Relaxed point defects in PbZrO3 (Pbam)

Each is one defect in a periodic cell, named by the atoms that it adds and removes. Nearby atoms may have rearranged, and its site needn't be the most stable one. Unless it was free, the lattice is the bulk crystal's, which may come from another functional.

O in place of one Zr atom (O49Pb16Zr15, charge -1, atomic moments summing to 0.9 μB), loosely relaxed in r2SCAN:
80
Lattice="-5.9167 0 8.221 5.9167 0 8.221 0 11.8255 0" pbc="T T T"
O 0.549 4.156 1.275
O 0.418 2.88 1.708
O -0.424 9.305 1.929
Zr 1.46 10.376 2.06
O 0.236 6.555 2.234
O 0.172 0.294 2.35
Pb 1.686 7.245 3.898
Pb -1.638 4.497 4.024
Pb 1.232 1.494 4.079
O -1.273 1.918 4.107
O -1.67 7.805 4.14
O 1.227 10.048 4.111
O 1.556 4.057 4.226
Pb -1.206 10.19 4.177
O 0.145 0.192 5.891
O -2.872 5.801 5.94
O 3.03 5.847 6.041
O 0.053 6.011 5.989
Zr -1.528 1.439 6.142
Zr 1.535 10.342 6.146
O -2.953 11.812 6.059
O 3.026 11.753 6.06
Zr 4.362 1.468 6.154
Zr 1.383 4.478 6.155
Zr -1.476 7.354 6.226
Zr -4.384 10.275 6.194
O -3.136 8.724 6.292
O -0.249 9.095 6.277
O 2.819 8.773 6.375
O 2.989 2.959 6.501
O -2.876 3 6.573
O 0.006 2.986 6.634
Pb -4.621 1.401 8.029
Pb 4.089 4.445 7.989
Pb 1.177 1.503 8.13
Pb 1.749 7.419 8.084
Pb 4.629 10.311 8.107
O -1.211 1.064 8.216
O 4.732 1.184 8.24
O 4.17 7.199 8.237
Pb -1.297 10.159 8.189
O -4.749 10.629 8.228
O 1.15 10.551 8.217
Pb -1.619 4.147 8.317
O 1.795 4.836 8.264
O -1.52 7.392 8.257
O -4.446 4.27 8.48
Pb -4.188 7.043 8.711
O 0.168 2.925 9.899
O -2.627 2.953 10.04
O 3.227 3.102 10.062
O 2.601 8.658 10.115
O -3.291 8.692 10.181
O -0.328 9.206 10.186
Zr -1.496 1.312 10.27
Zr 4.331 1.386 10.265
Zr 1.503 4.423 10.265
Zr -1.282 7.359 10.307
Zr 4.418 7.472 10.269
Zr 1.49 10.353 10.26
O -2.85 6.035 10.419
O 0.199 6.016 10.407
O -2.886 11.688 10.442
O 3.021 11.748 10.411
O 0.17 0.116 10.657
O 3.11 5.867 10.687
Pb -2.17 4.284 11.887
O -1.317 1.76 12.335
O 1.684 4.076 12.335
O 1.311 9.994 12.343
Pb 1.144 1.367 12.411
Pb 1.811 7.459 12.363
O -1.472 7.726 12.351
Pb -1.194 10.202 12.372
O 0.077 0.062 14.101
Zr 1.444 4.396 14.269
O 0.101 5.921 14.402
Zr -1.397 7.312 14.362
O 0.139 2.841 14.594
O -0.227 9.049 14.568

O in place of one Zr atom (O49Pb16Zr15, charge -3, atomic moments summing to 0.9 μB), loosely relaxed in r2SCAN:
80
Lattice="-5.9167 0 8.221 5.9167 0 8.221 0 11.8255 0" pbc="T T T"
O 0.135 2.631 1.78
O -0.328 9.132 1.85
O 0.499 6.535 2.007
O -0.407 5.5 2.118
O 0.002 11.765 2.404
Pb 1.395 2.045 3.549
Pb 1.895 7.102 3.973
Pb -1.131 10.395 4.002
O -1.447 1.77 4.111
Pb -1.835 4.423 4.129
O -1.466 7.692 4.095
O 1.299 9.93 4.114
O 1.697 4.224 4.265
O -2.94 5.904 5.675
O 2.967 5.956 5.898
O -0.113 11.652 5.97
O 2.993 11.763 6.037
O -2.953 0.001 6.072
Zr -1.489 1.483 6.138
O 0.007 5.869 6.108
Zr -1.388 7.346 6.13
Zr 1.544 10.341 6.106
Zr 4.365 1.424 6.158
Zr -4.335 10.342 6.181
Zr 1.417 4.405 6.254
O -3.075 8.722 6.328
O -2.83 3.036 6.4
O 0.187 2.786 6.452
O 3.117 3.011 6.515
O 2.851 8.772 6.459
O -0.064 8.859 6.494
Pb -1.163 10.361 8.022
O -4.162 4.946 8.059
Pb 1.745 7.407 8.072
O -1.16 1.094 8.24
O 4.715 1.067 8.203
Pb 1.228 1.491 8.206
Pb -4.724 1.581 8.235
O 4.238 7.034 8.222
O -1.792 7.07 8.209
Pb -4.167 7.327 8.18
Pb 4.691 10.316 8.2
O -4.701 10.596 8.227
O 1.215 10.664 8.225
Pb 4.285 4.29 8.266
O 1.865 4.802 8.271
Pb -2.077 4.436 8.633
O 0.191 2.816 10.035
O 3.164 3.078 9.999
O 2.746 8.667 10.018
O -3.242 8.594 10.106
O -0.208 9.082 10.08
Zr -1.38 7.418 10.238
Zr -1.449 1.322 10.286
Zr 4.393 1.422 10.284
O -2.771 2.865 10.269
Zr 1.421 4.436 10.267
Zr 4.402 7.422 10.276
Zr -4.392 10.311 10.282
Zr 1.538 10.318 10.263
O 0.112 6.002 10.398
O -2.868 11.674 10.396
O 3.031 11.698 10.393
O -2.691 5.866 10.643
O 0.137 0.019 10.675
O 2.912 5.918 10.756
Pb -1.924 4.349 12.163
O 1.676 4.015 12.304
O -1.586 7.767 12.326
O 1.353 10.002 12.337
Pb 1.209 1.396 12.4
O -1.255 1.722 12.362
Pb 1.702 7.286 12.359
Pb -1.104 10.257 12.396
O 0.055 -0.001 14.059
O 0.09 5.982 14.141
Zr 1.427 4.413 14.371
Zr -1.403 7.354 14.383
O -0.176 9.024 14.547
O 0.135 2.847 14.69

O in place of one Zr atom (O49Pb16Zr15, charge -5, atomic moments summing to 0.9 μB), loosely relaxed in r2SCAN:
80
Lattice="-5.9167 0 8.221 5.9167 0 8.221 0 11.8255 0" pbc="T T T"
O -0.63 5.509 1.262
O -0.345 9.136 1.925
O 0.079 2.718 2.003
Zr -1.472 7.332 2.055
O 0.089 11.818 2.401
O 0.36 6.593 2.816
Pb -0.689 4.421 3.377
Pb 1.176 1.485 3.914
Pb -1.193 10.279 4.029
O -1.25 1.706 4.12
O -1.759 7.825 4.124
O 1.301 9.974 4.104
O 1.55 4.085 4.23
Pb 1.86 7.625 4.202
O 0.185 0.135 5.912
O -2.95 5.909 5.924
O 0.111 6.052 6.039
O 3.135 11.66 5.95
O -2.866 11.751 6.011
Zr -1.531 1.474 6.137
O 3.09 5.803 6.094
Zr 4.421 1.424 6.172
Zr 1.364 4.473 6.227
Zr -1.501 7.345 6.151
O 2.781 8.718 6.24
Zr -4.312 10.327 6.208
Zr 1.534 10.415 6.158
O -2.957 2.888 6.267
O -0.162 9.043 6.27
O 2.941 2.859 6.376
O -3.011 8.838 6.387
O 0.037 2.95 6.563
Pb 4.279 4.345 7.787
O -4.125 4.408 8.147
Pb 1.703 7.427 8.125
Pb -1.29 10.034 8.087
O -1.214 1.064 8.211
O 4.587 1.109 8.22
Pb 1.175 1.61 8.156
O -1.436 7.438 8.211
O 4.139 7.534 8.214
Pb 4.694 10.197 8.219
O -4.726 10.529 8.226
O 1.295 10.478 8.22
O 1.783 4.78 8.251
Pb -4.541 2.107 8.459
Pb -1.802 4.363 8.498
Pb -4.458 6.58 8.856
O 0.115 2.914 9.882
O -2.694 2.908 10.086
O 3.022 2.934 10.111
Zr 4.347 1.397 10.23
O -2.715 5.821 10.227
O 2.627 8.597 10.19
O -0.246 9.144 10.171
Zr -4.378 10.31 10.229
Zr -1.441 1.313 10.257
Zr 1.515 4.421 10.301
O 0.163 6.039 10.322
Zr -1.343 7.396 10.269
O -3.169 8.653 10.3
Zr 1.528 10.33 10.285
O -2.881 11.707 10.433
O 3.117 11.595 10.489
O 0.219 0.115 10.639
O 2.942 5.923 10.73
Pb -2.16 4.276 11.963
Pb 1.792 7.389 12.219
O -1.264 1.792 12.315
O 1.266 4.062 12.305
Pb 1.21 1.492 12.415
O -1.486 7.579 12.36
O 1.36 9.986 12.359
Pb -1.103 10.261 12.478
O 0.093 0.045 13.998
Zr 1.541 4.445 14.263
Zr -1.353 7.333 14.403
O -0.22 9.075 14.486
O 0.046 5.893 14.571
O 0.027 2.923 14.705

O in place of one Zr atom (O49Pb16Zr15, charge -7, atomic moments summing to 0.5 μB), relaxed in r2SCAN:
80
Lattice="-5.9167 0 8.221 5.9167 0 8.221 0 11.8255 0" pbc="T T T"
O -0.267 9.087 1.806
O 0.12 2.462 1.96
O 1.324 4.663 2.259
O -0.073 11.694 2.386
O -0.015 6.693 3.003
Pb -0.546 4.404 3.358
Pb 1.213 1.298 3.889
O -1.303 1.623 4.131
O -1.984 8.003 4.145
O 1.415 10.065 4.072
Pb -1.226 10.435 4.054
Pb 1.721 7.525 4.252
O 1.334 3.615 4.531
O 2.921 5.906 5.807
O -3.001 5.967 5.833
O 0.17 0.11 5.869
O 0.04 5.955 6.029
O 3.119 11.676 5.965
O -2.937 11.813 5.996
Zr -1.493 1.448 6.155
Zr 4.371 1.53 6.161
Zr -1.498 7.376 6.151
O -0.111 8.978 6.236
Zr -4.368 10.318 6.208
Zr 1.555 10.389 6.165
O -2.778 3 6.305
Zr 1.471 4.463 6.31
O 2.833 8.751 6.43
O -3.013 8.89 6.477
O 2.906 2.843 6.56
O -0.024 2.99 6.836
Pb -1.729 4.323 7.996
O -4.215 4.356 7.955
O -1.169 0.885 8.19
O 4.565 1.074 8.195
Pb 1.251 1.55 8.186
O 4.141 7.049 8.224
O -1.468 7.293 8.183
Pb 1.729 7.474 8.173
Pb -1.387 10.111 8.15
Pb 4.701 10.36 8.198
O 1.302 10.619 8.201
O -4.756 10.691 8.186
O 1.913 4.881 8.295
Pb -4.466 2.039 8.422
Pb 4.302 4.506 8.362
Pb -4.614 6.33 9.11
O -2.594 2.901 9.652
O 0.168 2.847 9.888
O 3.061 3.002 9.95
O 2.747 8.799 9.934
O -2.882 9.047 9.997
O -0.116 9.107 10.04
Zr -1.436 1.345 10.234
Zr 4.323 1.415 10.227
Zr -1.303 7.471 10.236
Zr -4.391 10.316 10.184
O -3.054 0.094 10.318
Zr 1.426 4.433 10.302
O -0.023 5.892 10.333
Zr 4.326 7.476 10.334
Zr 1.509 10.386 10.269
O 2.811 6.053 10.65
O 3.058 11.658 10.568
O 0.131 0.061 10.654
O -2.967 6.495 10.667
Pb -2.688 4.342 11.548
O 1.488 3.976 12.238
O -1.432 1.725 12.273
O 1.352 9.95 12.346
Pb 1.72 7.361 12.38
O -1.366 7.814 12.364
Pb 1.176 1.476 12.518
Pb -1.165 10.318 12.482
O 0.016 11.815 13.979
Zr 1.439 4.475 14.192
O 0.02 5.921 14.292
Zr -1.408 7.327 14.344
O 0.147 2.78 14.415
O -0.223 9.047 14.575

O in place of one Pb atom (O49Pb15Zr16, charge +2), loosely relaxed in r2SCAN:
80
Lattice="-5.9167 0 8.221 5.9167 0 8.221 0 11.8255 0" pbc="T T T"
O -0.056 3.267 0.76
O -0.157 8.933 1.629
Zr -1.411 7.276 2.097
O -0.056 2.979 2.194
O 0.136 5.992 2.232
O -0.079 11.729 2.423
Pb 1.749 7.352 3.924
O -1.555 1.729 4.06
O 1.762 4.062 4.093
O -1.533 7.736 4.054
O 1.336 9.967 4.1
Pb -1.772 4.326 4.236
Pb -1.151 10.365 4.191
Pb 1.368 1.384 4.276
O -2.908 5.919 5.74
O 2.897 5.995 5.841
O -0.02 11.787 5.781
O 2.819 0.169 5.868
O -0.046 5.836 6.004
O -2.887 11.741 6.006
Zr -1.541 1.443 6.145
Zr 1.414 4.459 6.081
Zr -1.417 7.374 6.136
Zr 1.589 10.362 6.15
O 0.272 2.74 6.216
Zr -4.357 10.406 6.176
O -2.671 3.17 6.303
O -3.174 8.684 6.295
O -0.093 8.965 6.422
O 3.264 3.142 6.625
O 2.974 8.89 6.651
O 4.418 0.421 8.199
O -1.159 1.188 8.206
Pb 1.277 1.485 8.188
Pb -1.654 4.45 8.165
O 1.714 4.765 8.206
O -3.951 4.9 8.167
O 4.258 6.543 8.203
O -1.717 7.069 8.195
Pb -4.176 7.444 8.199
Pb 1.718 7.475 8.179
Pb -1.145 10.321 8.181
O -4.728 10.598 8.211
O 1.178 10.787 8.198
Pb 3.935 4.386 8.26
Pb 4.794 10.113 8.286
O 3.106 9.022 9.595
O 3.179 3.076 9.835
O -0.006 8.875 9.924
O -2.706 3.159 10.071
O -3.113 8.731 10.119
Zr -1.549 1.461 10.24
O 0.256 2.727 10.194
Zr -4.403 4.451 10.175
Zr -4.348 10.418 10.241
Zr 4.388 1.305 10.273
Zr 1.387 4.457 10.311
Zr -1.404 7.383 10.254
Zr 1.528 10.337 10.285
O -0.093 5.8 10.399
O 2.774 0.132 10.543
O 2.884 5.999 10.539
O -2.93 11.809 10.486
O -2.962 5.931 10.622
O -0.055 11.737 10.622
Pb 1.27 1.465 12.184
Pb -1.748 4.309 12.221
O 1.712 4.078 12.316
O -1.516 7.72 12.338
O 1.325 9.921 12.311
Pb -1.205 10.419 12.277
O -1.485 1.781 12.361
Pb 1.716 7.279 12.521
O -0.029 11.746 13.931
O 0.153 6.002 14.199
Zr -1.433 7.28 14.312
Zr -1.361 1.396 14.404
Zr 1.445 4.354 14.428
O 0.082 2.898 14.528
O -0.263 8.989 14.853

O in place of one Pb atom (O49Pb15Zr16, charge -2), relaxed in r2SCAN:
80
Lattice="-5.9167 0 8.221 5.9167 0 8.221 0 11.8255 0" pbc="T T T"
O 0.177 2.865 1.101
O -0.177 8.984 1.86
Zr -1.396 7.338 2.061
O 0.04 5.885 2.151
O -0.037 11.807 2.429
O 0.072 2.906 2.588
Pb 1.853 7.334 4.015
O -1.769 1.714 4.101
O 1.813 4.196 4.09
Pb -1.813 4.275 4.086
O -1.616 7.739 4.09
O 1.315 9.965 4.088
Pb -1.154 10.375 4.08
Pb 1.463 1.36 4.284
O 0.025 0.017 5.717
O 2.93 0 5.844
O -2.932 5.907 5.758
O 2.98 5.923 5.912
O 0.019 5.909 5.999
Zr -1.557 1.444 6.114
Zr 1.433 4.428 6.113
Zr -1.409 7.349 6.128
Zr 1.548 10.323 6.127
O -2.846 11.685 6.095
O 0.179 2.787 6.173
Zr -4.367 10.375 6.174
O 3.105 3.032 6.328
O -3.183 8.668 6.317
O -2.747 3.115 6.393
O 2.804 8.753 6.409
O -0.191 9.018 6.404
Pb 4.191 4.32 8.124
O 4.336 1.016 8.177
O -1.129 1.179 8.198
Pb 1.291 1.494 8.184
Pb -1.72 4.385 8.182
O 1.691 4.646 8.188
O -4.032 4.865 8.179
O -1.762 7.071 8.188
O 4.223 7.116 8.204
Pb -4.151 7.435 8.228
Pb 1.832 7.413 8.197
Pb 4.716 10.205 8.208
Pb -1.192 10.292 8.2
O -4.714 10.496 8.207
O 1.189 10.745 8.179
O 2.844 8.791 9.945
O 3.229 3.138 10.013
O -0.115 8.941 9.957
O 0.3 2.708 10.139
O -2.685 3.154 10.051
O -3.105 8.756 10.069
Zr -1.538 1.436 10.239
Zr 4.448 1.423 10.195
Zr -4.423 4.416 10.22
Zr 1.46 4.44 10.245
Zr -4.38 10.379 10.236
Zr -1.393 7.351 10.252
Zr 1.543 10.325 10.265
O 2.857 0.081 10.411
O -0.032 5.833 10.366
O -2.996 5.964 10.533
O -2.958 11.822 10.466
O 2.925 5.946 10.566
O -0.043 11.767 10.619
Pb 1.32 1.453 12.116
O -1.444 1.821 12.294
O 1.679 4.052 12.32
O -1.626 7.687 12.301
O 1.362 10.002 12.304
Pb -1.742 4.262 12.353
Pb -1.155 10.377 12.367
Pb 1.81 7.345 12.457
O -0.005 11.788 13.987
O 0.127 5.982 14.227
Zr -1.401 1.441 14.433
Zr 1.446 4.369 14.411
Zr -1.382 7.338 14.355
O -0.213 9.019 14.524
O 0.006 2.978 14.56

O in place of one Pb atom (O49Pb15Zr16, charge +1, atomic moments summing to 0.9 μB), loosely relaxed in r2SCAN:
80
Lattice="-5.9167 0 8.221 5.9167 0 8.221 0 11.8255 0" pbc="T T T"
O -0.106 3.518 0.716
O -0.242 8.99 1.644
O -0.121 3.022 2.092
Zr -1.423 7.332 2.062
O 0.227 6.091 2.204
O -0.042 11.741 2.427
Pb 1.736 7.374 3.913
O -1.553 7.642 4.047
O -1.44 1.771 4.083
O 1.744 4.026 4.083
O 1.351 9.966 4.105
Pb -1.735 4.382 4.189
Pb -1.151 10.368 4.161
Pb 1.328 1.406 4.283
O -2.907 5.902 5.754
O 2.931 5.936 5.794
O -0.027 11.746 5.792
O 2.833 0.172 5.946
O -2.903 11.779 5.924
O -0.032 5.82 6
Zr -1.526 1.449 6.15
Zr 1.438 4.456 6.088
Zr -1.404 7.352 6.148
Zr -4.347 10.409 6.145
Zr 1.602 10.36 6.147
O 0.337 2.697 6.246
Zr -4.445 4.381 6.207
O -3.161 8.679 6.224
O -2.652 3.161 6.348
O -0.087 8.939 6.415
O 2.941 8.831 6.604
O 3.337 3.242 6.666
Pb 4.85 10.278 8.138
O 4.519 0.797 8.221
O -1.155 1.173 8.207
Pb 1.309 1.476 8.213
Pb -1.662 4.397 8.19
O 1.655 4.748 8.215
O -3.921 4.923 8.169
O 4.22 6.627 8.171
O -1.737 7.084 8.196
Pb -4.206 7.454 8.194
Pb 1.663 7.504 8.166
Pb -1.146 10.317 8.179
O -4.651 10.573 8.188
O 1.206 10.706 8.214
Pb 3.832 4.484 8.43
O 3.074 2.934 9.807
O 2.805 8.666 9.906
O -0.159 8.962 9.938
O -2.77 3.11 10.022
O -3.2 8.659 10.131
Zr -1.572 1.449 10.248
O 0.185 2.769 10.191
Zr -4.416 4.475 10.175
Zr -4.368 10.404 10.241
Zr 4.351 1.296 10.288
Zr 1.356 4.418 10.347
Zr -1.419 7.377 10.265
Zr 1.521 10.283 10.293
O 3.17 5.629 10.404
O 0.017 5.901 10.432
O -2.904 11.745 10.453
O -2.903 5.873 10.648
O -0.037 11.76 10.641
O 2.899 11.765 10.552
Pb 1.17 1.515 12.281
O -1.498 1.77 12.347
O 1.752 4.088 12.321
Pb -1.765 4.353 12.277
O -1.532 7.727 12.327
O 1.263 9.897 12.324
Pb -1.212 10.423 12.286
Pb 1.732 7.386 12.556
O -0.053 11.744 14
O 0.138 5.973 14.193
Zr -1.423 7.303 14.317
O 0.201 2.822 14.357
Zr -1.378 1.487 14.455
O -0.172 8.949 14.725

O in place of one Pb atom (O49Pb15Zr16, charge -1, atomic moments summing to 0.9 μB), loosely relaxed in r2SCAN:
80
Lattice="-5.9167 0 8.221 5.9167 0 8.221 0 11.8255 0" pbc="T T T"
O 0.172 3.022 0.961
O -0.145 8.935 1.806
Zr -1.396 7.329 2.076
O 0.043 5.879 2.181
O 0.07 2.881 2.389
O -0.082 11.77 2.383
Pb 1.849 7.359 4.042
O -1.732 1.745 4.087
O 1.801 4.124 4.086
Pb -1.808 4.313 4.1
O -1.589 7.739 4.09
O 1.316 9.986 4.096
Pb -1.148 10.34 4.148
Pb 1.496 1.313 4.254
O 0.02 0.014 5.728
O -2.911 5.898 5.732
O 2.963 5.934 5.85
O 2.88 0.066 5.859
O 0.032 5.917 6.002
Zr -1.545 1.446 6.113
Zr 1.426 4.431 6.097
Zr -1.408 7.353 6.139
Zr 1.556 10.323 6.146
O -2.85 11.692 6.053
O 0.194 2.792 6.223
Zr -4.459 4.362 6.205
Zr -4.366 10.371 6.172
O -3.172 8.67 6.307
O -2.731 3.119 6.397
O 3.16 3.108 6.401
O 2.831 8.764 6.437
O -0.193 9.038 6.38
O 4.336 1.025 8.189
O -1.144 1.159 8.202
Pb 1.283 1.466 8.179
Pb 4.114 4.324 8.16
Pb -1.694 4.372 8.173
O 1.75 4.711 8.196
O -3.984 4.912 8.171
O 4.185 6.941 8.206
O -1.749 7.08 8.192
Pb 1.811 7.385 8.191
Pb -4.164 7.467 8.222
Pb 4.741 10.216 8.207
Pb -1.213 10.304 8.195
O -4.68 10.517 8.203
O 1.182 10.748 8.188
O 2.864 8.79 9.92
O 3.234 3.144 9.975
O -2.691 3.157 10.017
O -0.114 8.947 9.961
O -3.086 8.771 10.072
Zr -1.548 1.441 10.246
Zr 4.377 1.352 10.214
O 0.295 2.705 10.162
Zr -4.381 4.474 10.218
Zr -4.387 10.371 10.233
Zr 1.448 4.443 10.275
Zr -1.393 7.359 10.252
Zr 1.521 10.284 10.266
O 2.777 0.108 10.446
O -0.029 5.834 10.369
O -2.997 0.023 10.498
O 2.928 5.931 10.61
O -2.989 5.976 10.572
O -0.077 11.753 10.634
Pb 1.335 1.439 12.118
O -1.521 1.827 12.316
O 1.702 4.041 12.325
O -1.599 7.701 12.307
O 1.337 9.993 12.305
Pb -1.168 10.378 12.338
Pb -1.728 4.263 12.377
Pb 1.793 7.324 12.469
O -0.034 11.762 14.009
O 0.127 5.961 14.212
Zr -1.377 7.325 14.346
Zr -1.378 1.441 14.44
O 0.029 2.962 14.545
O -0.185 8.973 14.587

O in place of one Pb atom (O49Pb15Zr16, charge -3, atomic moments summing to 0.9 μB), relaxed in r2SCAN:
80
Lattice="-5.9167 0 8.221 5.9167 0 8.221 0 11.8255 0" pbc="T T T"
O 0.036 2.954 0.898
O -0.019 8.854 1.834
Zr -1.269 1.571 1.984
Zr 1.382 4.281 1.97
O -0.039 5.794 2.136
Zr -1.391 7.32 2.077
O -0.194 11.684 2.25
O 0.211 2.793 2.93
O -1.903 1.715 4.029
O 1.86 4.518 4.068
Pb 1.771 7.025 4.105
O -1.623 7.695 4.078
O 1.294 10.097 4.08
Pb -1.124 10.371 4.144
Pb 1.691 1.281 4.26
Pb -1.611 4.202 4.321
O -0.01 0.032 5.751
O -2.941 5.918 5.81
O -0.021 2.966 5.936
O 0.021 5.923 5.898
O 2.956 11.794 5.916
O -2.917 11.762 5.96
O 2.924 5.983 6.068
Zr -1.397 7.357 6.15
Zr -1.494 1.414 6.172
Zr 1.433 4.374 6.154
O -3.154 8.694 6.231
Zr 1.559 10.281 6.156
Zr -4.353 10.364 6.205
O -2.786 3.11 6.297
O -0.179 9.022 6.35
O 2.989 2.973 6.373
O 2.859 8.791 6.377
Pb 4.235 4.333 8.111
O 4.226 1.078 8.189
O -1.357 1.344 8.193
Pb -1.734 4.315 8.215
O 1.483 4.649 8.181
O -4.081 4.793 8.168
O -1.684 7.085 8.172
O 4.304 7.216 8.202
Pb 1.885 7.313 8.241
O -4.668 10.521 8.203
O 1.25 10.7 8.183
Pb -1.159 10.245 8.345
Pb 4.747 10.2 8.325
Pb 1.781 1.403 8.392
Pb -4.123 7.316 8.394
O 3.125 3.085 9.87
O -0.003 8.83 9.918
O -2.905 8.933 9.975
O 2.988 8.926 9.974
O -2.676 3.229 10.144
Zr -1.463 1.413 10.234
Zr -4.34 10.359 10.245
O 2.684 0.231 10.323
O 0.241 2.702 10.253
Zr 1.449 4.423 10.264
O -3.138 6.12 10.325
O 2.806 6.055 10.339
Zr -1.394 7.327 10.269
Zr 1.553 10.304 10.269
O -0.165 5.708 10.409
O -3.093 0.129 10.503
O -0.22 11.613 10.454
Pb 1.67 1.456 12.186
Pb -1.675 4.201 12.229
O -1.651 1.798 12.337
O 1.699 4.082 12.303
O -1.635 7.592 12.292
O 1.327 10.064 12.29
Pb -1.145 10.331 12.46
Pb 1.809 7.37 12.553
O -0.028 11.779 14.045
O 0.141 6.006 14.208
Zr -1.363 1.432 14.418
Zr 1.442 4.383 14.375
Zr -1.384 7.358 14.357
O -0.186 9.027 14.44
O -0.086 3.047 14.486

Zr in place of one O atom (O47Pb16Zr17, charge +2), loosely relaxed in r2SCAN:
80
Lattice="-5.9167 0 8.221 5.9167 0 8.221 0 11.8255 0" pbc="T T T"
O 0.157 2.829 1.83
Zr 1.407 4.458 2.096
Zr -1.43 7.391 2.113
O -0.118 9.117 2.06
O -0.007 5.965 2.198
Pb 1.122 1.12 3.85
O -1.428 1.861 4.145
O 1.569 4.145 4.131
O -1.742 7.792 4.14
O 1.755 10.268 4.113
Pb 1.757 7.263 4.228
Pb -1.827 4.431 4.327
Pb -1.514 10.325 4.415
O -0.025 0.02 5.795
O 2.967 5.887 5.789
O -3.051 6.038 5.924
O 0.015 5.931 5.975
Zr -1.478 1.513 6.218
Zr 4.359 1.564 6.232
Zr 1.414 4.395 6.167
Zr -1.415 7.368 6.204
Zr -4.342 10.305 6.235
Zr 1.411 10.383 6.179
O 2.812 0.187 6.279
O -2.733 3.155 6.335
O -0.225 9.084 6.257
O -2.81 11.723 6.275
O 2.624 8.631 6.373
O 0.131 2.862 6.541
O 3.125 3.116 6.535
O -2.938 8.873 6.647
Pb 4.419 10.253 6.678
Pb -4.203 7.365 8.114
Pb -4.707 1.324 8.238
Pb 1.267 1.495 8.24
Pb 4.173 4.544 8.197
O 1.737 4.885 8.233
O -1.608 6.976 8.243
O 4.206 7.098 8.201
Pb -1.297 10.408 8.172
O 1.148 10.669 8.247
O -1.148 1.121 8.27
Pb -1.702 4.402 8.289
O -4.131 4.741 8.253
Pb 1.785 7.419 8.264
O 4.758 0.892 8.408
O -4.966 10.644 8.37
Zr 4.676 10.628 9.415
O 3.188 9.164 9.832
O -3.063 8.67 9.866
O 3.093 3.21 10.004
O 0.146 2.891 10.086
O -3.076 0.161 10.207
O -2.732 3.144 10.15
O 0.105 8.816 10.232
Zr -1.503 1.521 10.293
Zr 4.352 1.75 10.341
Zr 1.399 4.49 10.302
Zr -1.408 7.338 10.271
Zr -4.185 10.248 10.282
Zr 1.482 10.346 10.312
O 3.2 11.777 10.351
O 2.828 6.166 10.53
O 0.141 0.069 10.636
O -0.129 5.802 10.574
O -2.966 5.924 10.698
Pb -1.556 10.199 12.009
Pb -1.784 4.42 12.227
O -1.691 7.797 12.337
Pb 1.113 1.353 12.404
O -1.318 1.687 12.41
O 1.694 4.196 12.361
Pb 1.68 7.325 12.432
O 1.749 10.135 12.401
O 0.188 0.124 14.224
O -0.08 5.764 14.204
Zr -1.397 7.25 14.348
Zr 1.403 4.371 14.451
O 0.259 8.596 14.501
O 0.095 2.86 14.748

Zr in place of one O atom (O47Pb16Zr17, charge +4), loosely relaxed in r2SCAN:
80
Lattice="-5.9167 0 8.221 5.9167 0 8.221 0 11.8255 0" pbc="T T T"
O 0.048 8.788 1.832
O 0.219 2.761 2.014
Zr 1.418 4.531 2.101
Zr -1.42 7.391 2.08
O -0.221 5.719 2.266
Zr 1.235 10.353 2.307
O -0.247 11.693 2.397
Pb -1.74 4.398 3.88
Pb 1.16 1.644 4.015
O -1.367 1.778 4.141
O 1.599 4.06 4.124
O 1.831 10.011 4.134
O -1.742 7.733 4.155
Pb 1.728 7.386 4.382
Pb -1.478 10.28 4.537
O 2.879 5.934 5.839
O -0.04 5.801 5.941
O -0.065 11.692 5.962
O 2.798 0.2 6.123
O -3.123 6.114 6.111
Zr -1.378 7.197 6.118
O -0.054 8.866 6.092
Zr 1.63 10.417 6.137
Zr -1.515 1.535 6.152
Zr 4.342 1.487 6.156
Zr 1.426 4.381 6.216
O -3.17 0.128 6.269
O 3.204 3.195 6.284
O 2.824 8.675 6.324
O -2.77 3.125 6.422
O 0.171 2.745 6.494
O -3.06 9.439 6.873
O -1.48 0.968 8.22
Pb 1.207 1.33 8.223
O 4.697 1.297 8.223
Pb -4.746 1.905 8.219
Pb -1.867 4.358 8.219
O -4.402 4.456 8.219
Pb 4.252 4.495 8.224
O 1.787 4.72 8.221
O 4.209 7.011 8.22
O -1.477 7.397 8.221
Pb 1.916 7.445 8.224
Pb -4.127 7.708 8.223
Pb -0.653 9.637 8.222
O 1.517 10.328 8.218
Pb 4.924 10.606 8.22
Zr -2.894 11.189 8.223
O -3.053 9.44 9.576
O 0.173 2.743 9.954
O -2.767 3.125 10.017
O 2.83 8.68 10.118
O -3.175 0.132 10.17
O 3.208 3.199 10.16
Zr 1.426 4.383 10.226
O 2.802 0.201 10.325
Zr -1.514 1.533 10.29
Zr 4.345 1.489 10.288
O -3.123 6.114 10.33
Zr -1.379 7.196 10.324
O -0.05 8.863 10.341
Zr 1.633 10.419 10.3
O -0.043 5.798 10.504
O -0.062 11.692 10.464
O 2.875 5.938 10.596
Pb -1.474 10.274 11.9
Pb 1.727 7.388 12.059
O -1.372 1.762 12.302
O 1.602 4.06 12.318
O -1.742 7.74 12.285
O 1.809 10.008 12.303
Pb 1.16 1.649 12.431
Pb -1.737 4.395 12.567
Zr 1.235 10.351 14.136
O -0.246 11.692 14.066
O -0.219 5.725 14.167
Zr 1.416 4.535 14.342
O 0.212 2.767 14.423
Zr -1.422 7.392 14.363
O 0.044 8.789 14.614
